Relaxed crystal structures

Sc2TiTa2N5 (R-3m), relaxed in r2SCAN:
{"group": "R-3m", "cell": {"a": 3.048, "c": 39.356}, "sites": [["Ti", "3a", 0, 0, 0], ["Ta", "6c", 0, 0, 0.399], ["Sc", "6c", 0, 0, 0.1334], ["N", "3b", 0, 0, 0.5], ["N", "6c", 0, 0, 0.3018], ["N", "6c", 0, 0, 0.2341]]}

La2Pa2TiN5 (Immm), relaxed in r2SCAN:
{"group": "Immm", "cell": {"a": 3.843, "b": 3.481, "c": 23.299}, "sites": [["La", "4i", 0, 0, 0.1941], ["Pa", "4i", 0, 0, 0.4166], ["Ti", "2a", 0, 0, 0], ["N", "4i", 0, 0, 0.0893], ["N", "4i", 0, 0, 0.3235], ["N", "2b", 0.5, 0, 0]]}

Mg2Ti3Ta4N9 (R-3m), relaxed in r2SCAN:
{"group": "R-3m", "cell": {"a": 3.006, "c": 70.26}, "sites": [["Ti", "3a", 0, 0, 0], ["Ti", "6c", 0, 0, 0.0745], ["Ta", "6c", 0, 0, 0.2962], ["Ta", "6c", 0, 0, 0.4437], ["Mg", "6c", 0, 0, 0.1498], ["N", "3b", 0, 0, 0.5], ["N", "6c", 0, 0, 0.3513], ["N", "6c", 0, 0, 0.3897], ["N", "6c", 0, 0, 0.2427], ["N", "6c", 0, 0, 0.2056]]}

Mg2Ti3Nb4N9 (Fm-3m), relaxed in r2SCAN:
{"group": "Fm-3m", "cell": {"a": 13.001}, "sites": [["Mg", "24e", 0.157, 0, 0], ["Ti", "32f", 0.1673, 0.1673, 0.1673], ["Ti", "4b", 0.5, 0.5, 0.5], ["Nb", "48i", 0.5, 0.1653, 0.1653], ["N", "4a", 0, 0, 0], ["N", "48h", 0, 0.1686, 0.1686], ["N", "24e", 0.3306, 0, 0], ["N", "32f", 0.3309, 0.3309, 0.3309]]}

MgTiTa2N4 (P-3m1), relaxed in r2SCAN:
{"group": "P-3m1", "cell": {"a": 3.004, "c": 10.365}, "sites": [["Mg", "1a", 0, 0, 0], ["Ti", "1b", 0, 0, 0.5], ["Ta", "2d", "1/3", "2/3", 0.7466], ["N", "2d", "1/3", "2/3", 0.1291], ["N", "2d", "1/3", "2/3", 0.3853]]}

LiTiTa3N5 (C2/m), relaxed in r2SCAN:
{"group": "C2/m", "cell": {"a": 5.173, "b": 14.947, "c": 10.321, "beta": 89.77}, "sites": [["Li", "2a", 0, 0, 0], ["Li", "4g", 0, 0.4161, 0], ["Ta", "4g", 0, 0.1901, 0], ["Li", "2c", 0, 0, 0.5], ["Ti", "4h", 0, 0.1942, 0.5], ["Ti", "4h", 0, 0.4035, 0.5], ["Ta", "4i", 0.6712, 0, 0.2497], ["Ta", "8j", 0.6608, 0.2001, 0.2527], ["Ta", "8j", 0.6708, 0.4018, 0.2522], ["N", "4i", 0.3376, 0, 0.134], ["N", "8j", 0.3286, 0.2011, 0.1201], ["N", "8j", 0.3367, 0.3984, 0.1226], ["N", "4i", 0.3407, 0, 0.384], ["N", "8j", 0.3304, 0.2004, 0.3848], ["N", "8j", 0.3316, 0.3987, 0.3821]]}

LiTi2Ta3N6 (P63/mcm), relaxed in r2SCAN:
{"group": "P6_3/mcm", "cell": {"a": 5.154, "c": 10.227}, "sites": [["Li", "2b", 0, 0, 0], ["Ti", "4d", "1/3", "2/3", 0], ["Ta", "6g", 0.6722, 0, 0.25], ["N", "12k", 0.3403, 0, 0.1187]]}

LiTiTa3N5 (C2), relaxed in r2SCAN:
{"group": "C2", "cell": {"a": 5.179, "b": 14.966, "c": 10.308, "beta": 89.72}, "sites": [["Li", "2a", 0, -0.0027, 0], ["Li", "2a", 0, 0.4123, 0], ["Li", "2a", 0, 0.585, 0], ["Ta", "2a", 0, 0.1927, 0], ["Ti", "2a", 0, 0.8098, 0], ["Li", "2b", 0, 0, 0.5], ["Ti", "2b", 0, 0.1906, 0.5], ["Ti", "2b", 0, 0.8015, 0.5], ["Ta", "2b", 0, 0.4023, 0.5], ["Ti", "2b", 0, 0.5983, 0.5], ["Ta", "4c", 0.6719, -0.0009, 0.2475], ["Ta", "4c", 0.6595, 0.1991, 0.2514], ["Ta", "4c", 0.6622, 0.7989, 0.2507], ["Ta", "4c", 0.6688, 0.4, 0.2489], ["Ta", "4c", 0.6701, 0.5969, 0.2514], ["N", "4c", 0.3376, -0.0011, 0.1332], ["N", "4c", 0.3276, 0.2003, 0.1208], ["N", "4c", 0.3267, 0.7974, 0.1199], ["N", "4c", 0.3387, 0.396, 0.1228], ["N", "4c", 0.3374, 0.6012, 0.1227], ["N", "4c", 0.3379, -0.0006, 0.3835], ["N", "4c", 0.329, 0.1991, 0.3844], ["N", "4c", 0.3304, 0.7975, 0.384], ["N", "4c", 0.3346, 0.3981, 0.3815], ["N", "4c", 0.3313, 0.5998, 0.3816]]}

LiTiTa3N5 (Cmcm), relaxed in r2SCAN:
{"group": "Cmcm", "cell": {"a": 14.945, "b": 5.158, "c": 10.276}, "sites": [["Ta", "4a", 0, 0, 0], ["Li", "8e", 0.4036, 0, 0], ["Ti", "8e", 0.203, 0, 0], ["Ta", "4c", 0, 0.6562, 0.25], ["Ta", "8g", 0.198, 0.6624, 0.25], ["Ta", "8g", 0.3989, 0.6683, 0.25], ["N", "8f", 0, 0.3257, 0.1219], ["N", "16h", 0.2026, 0.3285, 0.1187], ["N", "16h", 0.3998, 0.3355, 0.1185]]}

LiTiTa3N5 (Pmm2), relaxed in r2SCAN:
{"group": "Pmm2", "cell": {"a": 2.98, "b": 13.068, "c": 5.135}, "sites": [["Ta", "1a", 0, 0, 0.6667], ["Ta", "1c", 0.5, 0, 0.1461], ["N", "2g", 0, 0.1009, 0.3313], ["N", "2h", 0.5, 0.0992, 0.8144], ["Li", "2g", 0, 0.1952, -0.0064], ["Ti", "2h", 0.5, 0.1967, 0.4906], ["N", "2g", 0, 0.2887, 0.6585], ["N", "2h", 0.5, 0.2922, 0.1731], ["Ta", "2g", 0, 0.3907, 0.3291], ["Ta", "2h", 0.5, 0.3885, 0.8347], ["N", "1b", 0, 0.5, 0.6652], ["N", "1d", 0.5, 0.5, 0.1634]]}
